Relaxed crystal structures

RbLiBeF4 (Pna21), relaxed in r2SCAN:
{"group": "Pna2_1", "cell": {"a": 8.554, "b": 8.943, "c": 5.205}, "sites": [["Rb", "4a", 0.4981, 0.7573, 0.25], ["Be", "4a", 0.2018, 0.0824, 0.2453], ["Li", "4a", 0.3062, 0.4176, 0.2453], ["F", "4a", 0.0207, 0.0821, 0.2532], ["F", "4a", 0.2556, 0.232, 0.1241], ["F", "4a", 0.2601, 0.9502, 0.0768], ["F", "4a", 0.2648, 0.065, 0.5236]]}

RbNaBeF4 (P3), relaxed in r2SCAN:
{"group": "P3", "cell": {"a": 5.57, "c": 7.338}, "sites": [["Na", "1a", 0, 0, 0], ["Rb", "1a", 0, 0, 0.4966], ["Rb", "1b", "1/3", "2/3", 0.8266], ["Na", "1c", "2/3", "1/3", 0.2149], ["Be", "1b", "1/3", "2/3", 0.2579], ["Be", "1c", "2/3", "1/3", 0.7288], ["F", "1b", "1/3", "2/3", 0.4629], ["F", "1c", "2/3", "1/3", 0.5186], ["F", "3d", 0.2832, 0.3809, 0.1807], ["F", "3d", 0.8209, 0.1861, 0.8052]]}

RbLiBeF4 (P3), relaxed in r2SCAN:
{"group": "P3", "cell": {"a": 5.435, "c": 7.31}, "sites": [["Li", "1a", 0, 0, 0], ["Rb", "1a", 0, 0, 0.5551], ["Rb", "1b", "1/3", "2/3", 0.9443], ["Li", "1c", "2/3", "1/3", 0.3465], ["Be", "1b", "1/3", "2/3", 0.364], ["Be", "1c", "2/3", "1/3", 0.8138], ["F", "1b", "1/3", "2/3", 0.571], ["F", "1c", "2/3", "1/3", 0.6048], ["F", "3d", 0.3766, 0.4199, 0.2868], ["F", "3d", 0.8242, 0.1787, 0.8893]]}

KLiBeF4 (P3), relaxed in r2SCAN:
{"group": "P3", "cell": {"a": 5.224, "c": 6.957}, "sites": [["Li", "1a", 0, 0, 0], ["K", "1a", 0, 0, 0.5145], ["K", "1b", "1/3", "2/3", 0.8664], ["Li", "1c", "2/3", "1/3", 0.2637], ["Be", "1b", "1/3", "2/3", 0.2881], ["Be", "1c", "2/3", "1/3", 0.7548], ["F", "1b", "1/3", "2/3", 0.5039], ["F", "1c", "2/3", "1/3", 0.5323], ["F", "3d", 0.3238, 0.3791, 0.2068], ["F", "3d", 0.833, 0.1793, 0.8334]]}
